Relaxed structures: SrMg3SnN4

Biaxial strain was applied to SrMg3SnN4 in the (001) plane. Positive strain is tensile. Indices refer to the conventional cell of the ordered crystal (Cm). The atoms and the rest of the lattice relaxed, so that the only stress is the imposed one.

SrMg3SnN4 (Cm), relaxed in HSE06 (our DFT code):
{"group": "Cm", "cell": {"a": 12.069, "b": 3.444, "c": 8.523, "beta": 134.38}, "sites": [["Mg", "2a", 0.1755, 0, 0.8404], ["Mg", "2a", 0.3028, 0.5, 0.1849], ["Mg", "2a", 0.3682, 0, 0.5544], ["N", "2a", 0.0874, 0.5, 0.8566], ["N", "2a", 0.2296, 0, 0.656], ["N", "2a", 0.2469, 0.5, 0.3636], ["N", "2a", 0.3998, 0, 0.1839], ["Sn", "2a", 0.1282, 0.5, 0.4573], ["Sr", "2a", 0.0001, 0, 0.0002]]}

SrMg3SnN4 (Cm), relaxed in r2SCAN+rVV10 (our DFT code):
{"group": "Cm", "cell": {"a": 12.05, "b": 3.444, "c": 8.501, "beta": 134.38}, "sites": [["Mg", "2a", 0.1324, 0.5, 0.4465], ["Mg", "2a", 0.1975, 0, 0.8155], ["Mg", "2a", 0.3251, 0.5, 0.1608], ["N", "2a", 0.1009, 0.5, 0.8173], ["N", "2a", 0.2541, 0, 0.6381], ["N", "2a", 0.2661, 0.5, 0.3393], ["N", "2a", 0.4124, 0, 0.1445], ["Sn", "2a", 0.3716, 0, 0.541], ["Sr", "2a", 0.0014, 0, 0.9996]]}

SrMg3SnN4 (Cm), relaxed in rMS-RPBEl (VASP):
{"group": "Cm", "cell": {"a": 12.182, "b": 3.49, "c": 8.621, "beta": 134.22}, "sites": [["Mg", "2a", 0.1319, 0.5, 0.4435], ["Mg", "2a", 0.1959, 0, 0.8147], ["Mg", "2a", 0.3282, 0.5, 0.1644], ["N", "2a", 0.1011, 0.5, 0.8208], ["N", "2a", 0.2508, 0, 0.6344], ["N", "2a", 0.269, 0.5, 0.3425], ["N", "2a", 0.4123, 0, 0.1417], ["Sn", "2a", 0.3724, 0, 0.5437], ["Sr", "2a", 0.4999, 0.5, 0.997]]}

SrMg3SnN4 (Cm), +0.75% biaxial strain in the (001) plane, relaxed in HSE06 (our DFT code):
{"group": "Cm", "cell": {"a": 12.089, "b": 3.47, "c": 8.529, "beta": 134.54}, "sites": [["Mg", "2a", 0.1335, 0.5, 0.8183], ["Mg", "2a", 0.1972, 0, 0.5804], ["Mg", "2a", 0.3232, 0.5, 0.4874], ["N", "2a", 0.1012, 0.5, 0.3915], ["N", "2a", 0.2567, 0, 0.8737], ["N", "2a", 0.2678, 0.5, 0.1938], ["N", "2a", 0.4122, 0, 0.6783], ["Sn", "2a", 0.3713, 0, 0.2015], ["Sr", "2a", 0.4984, 0.5, 0.9953]]}

SrMg3SnN4 (Cm), +0.75% biaxial strain in the (001) plane, relaxed in PBEsol (our DFT code):
{"group": "Cm", "cell": {"a": 12.064, "b": 3.469, "c": 8.529, "beta": 134.42}, "sites": [["Mg", "2a", 0.1344, 0.5, 0.8185], ["Mg", "2a", 0.1969, 0, 0.5806], ["Mg", "2a", 0.3239, 0.5, 0.487], ["N", "2a", 0.1023, 0.5, 0.3929], ["N", "2a", 0.2596, 0, 0.8755], ["N", "2a", 0.2624, 0.5, 0.189], ["N", "2a", 0.4124, 0, 0.6788], ["Sn", "2a", 0.3713, 0, 0.2029], ["Sr", "2a", 0.4983, 0.5, 0.995]]}

SrMg3SnN4 (Cm), +0.75% biaxial strain in the (001) plane, relaxed in r2SCAN (our DFT code):
{"group": "Cm", "cell": {"a": 12.101, "b": 3.479, "c": 8.536, "beta": 134.52}, "sites": [["Mg", "2a", 0.1762, 0, 0.5124], ["Mg", "2a", 0.3026, 0.5, 0.4196], ["Mg", "2a", 0.3662, 0, 0.181], ["N", "2a", 0.0881, 0.5, 0.3228], ["N", "2a", 0.2348, 0, 0.8086], ["N", "2a", 0.2434, 0.5, 0.1268], ["N", "2a", 0.3981, 0, 0.6085], ["Sn", "2a", 0.1287, 0.5, 0.7978], ["Sr", "2a", 0.0005, 0, 0.0023]]}

SrMg3SnN4 (Cm), +0.75% biaxial strain in the (001) plane, relaxed in r2SCAN+rVV10 (our DFT code):
{"group": "Cm", "cell": {"a": 12.065, "b": 3.47, "c": 8.506, "beta": 134.47}, "sites": [["Mg", "2a", 0.1339, 0.5, 0.8186], ["Mg", "2a", 0.1975, 0, 0.5804], ["Mg", "2a", 0.3241, 0.5, 0.4878], ["N", "2a", 0.1017, 0.5, 0.3908], ["N", "2a", 0.2572, 0, 0.8735], ["N", "2a", 0.2639, 0.5, 0.1903], ["N", "2a", 0.412, 0, 0.6769], ["Sn", "2a", 0.3711, 0, 0.2026], ["Sr", "2a", 0.0001, 0, 0.9993]]}

SrMg3SnN4 (Cm), +0.75% biaxial strain in the (001) plane, relaxed in rMS-RPBEl (VASP):
{"group": "Cm", "cell": {"a": 12.268, "b": 3.516, "c": 8.628, "beta": 134.67}, "sites": [["Mg", "2a", 0.1334, 0.5, 0.8207], ["Mg", "2a", 0.1959, 0, 0.5779], ["Mg", "2a", 0.3273, 0.5, 0.4904], ["N", "2a", 0.1019, 0.5, 0.3876], ["N", "2a", 0.2539, 0, 0.8705], ["N", "2a", 0.2668, 0.5, 0.193], ["N", "2a", 0.412, 0, 0.6799], ["Sn", "2a", 0.3717, 0, 0.2011], ["Sr", "2a", 0.4987, 0.5, 0.9992]]}

SrMg3SnN4 (Cm), +1.5% biaxial strain in the (001) plane, relaxed in HSE06 (our DFT code):
{"group": "Cm", "cell": {"a": 11.993, "b": 3.495, "c": 8.538, "beta": 134.16}, "sites": [["Mg", "2a", 0.1351, 0.5, 0.818], ["Mg", "2a", 0.1974, 0, 0.582], ["Mg", "2a", 0.3216, 0.5, 0.485], ["N", "2a", 0.1023, 0.5, 0.4002], ["N", "2a", 0.2605, 0, 0.8779], ["N", "2a", 0.265, 0.5, 0.1908], ["N", "2a", 0.4117, 0, 0.6745], ["Sn", "2a", 0.3709, 0, 0.2022], ["Sr", "2a", 0.4969, 0.5, 0.9897]]}

SrMg3SnN4 (Cm), +1.5% biaxial strain in the (001) plane, relaxed in PBEsol (our DFT code):
{"group": "Cm", "cell": {"a": 11.965, "b": 3.495, "c": 8.538, "beta": 134.05}, "sites": [["Mg", "2a", 0.136, 0.5, 0.8182], ["Mg", "2a", 0.1972, 0, 0.5825], ["Mg", "2a", 0.3221, 0.5, 0.4844], ["N", "2a", 0.1034, 0.5, 0.4021], ["N", "2a", 0.2596, 0.5, 0.1859], ["N", "2a", 0.2635, 0, 0.8797], ["N", "2a", 0.4119, 0, 0.6748], ["Sn", "2a", 0.3708, 0, 0.2035], ["Sr", "2a", 0.497, 0.5, 0.9893]]}

SrMg3SnN4 (Cm), +1.5% biaxial strain in the (001) plane, relaxed in r2SCAN (our DFT code):
{"group": "Cm", "cell": {"a": 12.009, "b": 3.504, "c": 8.545, "beta": 134.14}, "sites": [["Mg", "2a", 0.1353, 0.5, 0.819], ["Mg", "2a", 0.1975, 0, 0.5817], ["Mg", "2a", 0.3224, 0.5, 0.4855], ["N", "2a", 0.1029, 0.5, 0.3992], ["N", "2a", 0.26, 0, 0.8769], ["N", "2a", 0.2628, 0.5, 0.1888], ["N", "2a", 0.4114, 0, 0.6738], ["Sn", "2a", 0.3709, 0, 0.2027], ["Sr", "2a", 0.4981, 0.5, 0.9927]]}

SrMg3SnN4 (Cm), +1.5% biaxial strain in the (001) plane, relaxed in r2SCAN+rVV10 (our DFT code):
{"group": "Cm", "cell": {"a": 11.975, "b": 3.496, "c": 8.514, "beta": 134.09}, "sites": [["Mg", "2a", 0.1354, 0.5, 0.8187], ["Mg", "2a", 0.1976, 0, 0.5817], ["Mg", "2a", 0.3228, 0.5, 0.4857], ["N", "2a", 0.1027, 0.5, 0.3983], ["N", "2a", 0.2604, 0, 0.877], ["N", "2a", 0.2616, 0.5, 0.1878], ["N", "2a", 0.4115, 0, 0.6735], ["Sn", "2a", 0.3707, 0, 0.2031], ["Sr", "2a", 0.4988, 0.5, 0.9946]]}

SrMg3SnN4 (Cm), +1.5% biaxial strain in the (001) plane, relaxed in rMS-RPBEl (VASP):
{"group": "Cm", "cell": {"a": 12.18, "b": 3.542, "c": 8.638, "beta": 134.3}, "sites": [["Mg", "2a", 0.1348, 0.5, 0.821], ["Mg", "2a", 0.1959, 0, 0.579], ["Mg", "2a", 0.326, 0.5, 0.4884], ["N", "2a", 0.103, 0.5, 0.3947], ["N", "2a", 0.2569, 0, 0.8738], ["N", "2a", 0.2647, 0.5, 0.1906], ["N", "2a", 0.4116, 0, 0.6768], ["Sn", "2a", 0.3713, 0, 0.2013], ["Sr", "2a", 0.4975, 0.5, 0.9947]]}

SrMg3SnN4 (Cm), +2.25% biaxial strain in the (001) plane, relaxed in HSE06 (our DFT code):
{"group": "Cm", "cell": {"a": 11.895, "b": 3.521, "c": 8.551, "beta": 133.81}, "sites": [["Mg", "2a", 0.1366, 0.5, 0.8172], ["Mg", "2a", 0.1976, 0, 0.5838], ["Mg", "2a", 0.3198, 0.5, 0.4824], ["N", "2a", 0.1034, 0.5, 0.4096], ["N", "2a", 0.2624, 0.5, 0.188], ["N", "2a", 0.2643, 0, 0.8821], ["N", "2a", 0.4112, 0, 0.6707], ["Sn", "2a", 0.3706, 0, 0.2029], ["Sr", "2a", 0.4956, 0.5, 0.9835]]}

SrMg3SnN4 (Cm), +2.25% biaxial strain in the (001) plane, relaxed in PBEsol (our DFT code):
{"group": "Cm", "cell": {"a": 11.867, "b": 3.521, "c": 8.551, "beta": 133.7}, "sites": [["Mg", "2a", 0.1375, 0.5, 0.8174], ["Mg", "2a", 0.1975, 0, 0.5846], ["Mg", "2a", 0.3201, 0.5, 0.4816], ["N", "2a", 0.1046, 0.5, 0.4121], ["N", "2a", 0.2569, 0.5, 0.183], ["N", "2a", 0.2673, 0, 0.8839], ["N", "2a", 0.4113, 0, 0.6708], ["Sn", "2a", 0.3705, 0, 0.2041], ["Sr", "2a", 0.4958, 0.5, 0.9829]]}

SrMg3SnN4 (Cm), +2.25% biaxial strain in the (001) plane, relaxed in r2SCAN (our DFT code):
{"group": "Cm", "cell": {"a": 11.917, "b": 3.53, "c": 8.557, "beta": 133.79}, "sites": [["Mg", "2a", 0.1792, 0, 0.5169], ["Mg", "2a", 0.3023, 0.5, 0.4166], ["Mg", "2a", 0.3633, 0, 0.1814], ["N", "2a", 0.0891, 0.5, 0.3298], ["N", "2a", 0.2366, 0.5, 0.1193], ["N", "2a", 0.2395, 0, 0.8137], ["N", "2a", 0.396, 0, 0.5921], ["Sn", "2a", 0.1293, 0.5, 0.7967], ["Sr", "2a", 0.0032, 0, 0.013]]}

SrMg3SnN4 (Cm), +2.25% biaxial strain in the (001) plane, relaxed in r2SCAN+rVV10 (our DFT code):
{"group": "Cm", "cell": {"a": 11.883, "b": 3.522, "c": 8.525, "beta": 133.72}, "sites": [["Mg", "2a", 0.1368, 0.5, 0.8183], ["Mg", "2a", 0.1977, 0, 0.5832], ["Mg", "2a", 0.3212, 0.5, 0.4834], ["N", "2a", 0.1038, 0.5, 0.4067], ["N", "2a", 0.2594, 0.5, 0.1853], ["N", "2a", 0.2637, 0, 0.8807], ["N", "2a", 0.411, 0, 0.67], ["Sn", "2a", 0.3704, 0, 0.2036], ["Sr", "2a", 0.4974, 0.5, 0.989]]}

SrMg3SnN4 (Cm), +2.25% biaxial strain in the (001) plane, relaxed in rMS-RPBEl (VASP):
{"group": "Cm", "cell": {"a": 12.092, "b": 3.568, "c": 8.653, "beta": 133.96}, "sites": [["Mg", "2a", 0.1361, 0.5, 0.8209], ["Mg", "2a", 0.1959, 0, 0.5805], ["Mg", "2a", 0.3243, 0.5, 0.4859], ["N", "2a", 0.1042, 0.5, 0.4029], ["N", "2a", 0.2601, 0, 0.8775], ["N", "2a", 0.2625, 0.5, 0.1881], ["N", "2a", 0.411, 0, 0.6735], ["Sn", "2a", 0.3712, 0, 0.2019], ["Sr", "2a", 0.4961, 0.5, 0.9892]]}

SrMg3SnN4 (Cm), +2.25% biaxial strain in the (001) plane, other dimensions held, relaxed in HSE06 (our DFT code):
{"group": "Cm", "cell": {"a": 12.183, "b": 3.521, "c": 8.617, "beta": 134.27}, "sites": [["Mg", "2a", 0.1343, 0.5, 0.8205], ["Mg", "2a", 0.1967, 0, 0.5805], ["Mg", "2a", 0.3221, 0.5, 0.4857], ["N", "2a", 0.1017, 0.5, 0.3959], ["N", "2a", 0.2571, 0, 0.8754], ["N", "2a", 0.2704, 0.5, 0.1951], ["N", "2a", 0.4117, 0, 0.6775], ["Sn", "2a", 0.3721, 0, 0.2012], ["Sr", "2a", 0.4953, 0.5, 0.9884]]}

SrMg3SnN4 (Cm), +2.25% biaxial strain in the (001) plane, other dimensions held, relaxed in PBEsol (our DFT code):
{"group": "Cm", "cell": {"a": 12.161, "b": 3.521, "c": 8.619, "beta": 134.17}, "sites": [["Mg", "2a", 0.1352, 0.5, 0.8206], ["Mg", "2a", 0.1966, 0, 0.5811], ["Mg", "2a", 0.3225, 0.5, 0.4851], ["N", "2a", 0.1029, 0.5, 0.398], ["N", "2a", 0.2599, 0, 0.8769], ["N", "2a", 0.2651, 0.5, 0.1903], ["N", "2a", 0.4119, 0, 0.678], ["Sn", "2a", 0.3722, 0, 0.2024], ["Sr", "2a", 0.4953, 0.5, 0.9879]]}

SrMg3SnN4 (Cm), +2.25% biaxial strain in the (001) plane, other dimensions held, relaxed in r2SCAN (our DFT code):
{"group": "Cm", "cell": {"a": 12.19, "b": 3.53, "c": 8.624, "beta": 134.26}, "sites": [["Mg", "2a", 0.1772, 0, 0.5139], ["Mg", "2a", 0.303, 0.5, 0.4194], ["Mg", "2a", 0.3654, 0, 0.179], ["N", "2a", 0.0886, 0.5, 0.3235], ["N", "2a", 0.2325, 0, 0.8074], ["N", "2a", 0.2431, 0.5, 0.1253], ["N", "2a", 0.3976, 0, 0.6042], ["Sn", "2a", 0.128, 0.5, 0.7985], ["Sr", "2a", 0.0031, 0, 0.0085]]}

SrMg3SnN4 (Cm), +2.25% biaxial strain in the (001) plane, other dimensions held, relaxed in r2SCAN+rVV10 (our DFT code):
{"group": "Cm", "cell": {"a": 12.153, "b": 3.522, "c": 8.596, "beta": 134.22}, "sites": [["Mg", "2a", 0.1346, 0.5, 0.8205], ["Mg", "2a", 0.1971, 0, 0.5807], ["Mg", "2a", 0.3231, 0.5, 0.4863], ["N", "2a", 0.1022, 0.5, 0.3951], ["N", "2a", 0.2574, 0, 0.8749], ["N", "2a", 0.2662, 0.5, 0.1914], ["N", "2a", 0.4115, 0, 0.6761], ["Sn", "2a", 0.3717, 0, 0.2018], ["Sr", "2a", 0.4978, 0.5, 0.9935]]}

SrMg3SnN4 (Cm), +2.25% biaxial strain in the (001) plane, other dimensions held, relaxed in rMS-RPBEl (VASP):
{"group": "Cm", "cell": {"a": 12.358, "b": 3.568, "c": 8.716, "beta": 134.4}, "sites": [["Mg", "2a", 0.1342, 0.5, 0.823], ["Mg", "2a", 0.1954, 0, 0.578], ["Mg", "2a", 0.3262, 0.5, 0.4887], ["N", "2a", 0.1025, 0.5, 0.3919], ["N", "2a", 0.254, 0, 0.8719], ["N", "2a", 0.2693, 0.5, 0.1942], ["N", "2a", 0.4115, 0, 0.679], ["Sn", "2a", 0.3725, 0, 0.2006], ["Sr", "2a", 0.4959, 0.5, 0.9929]]}
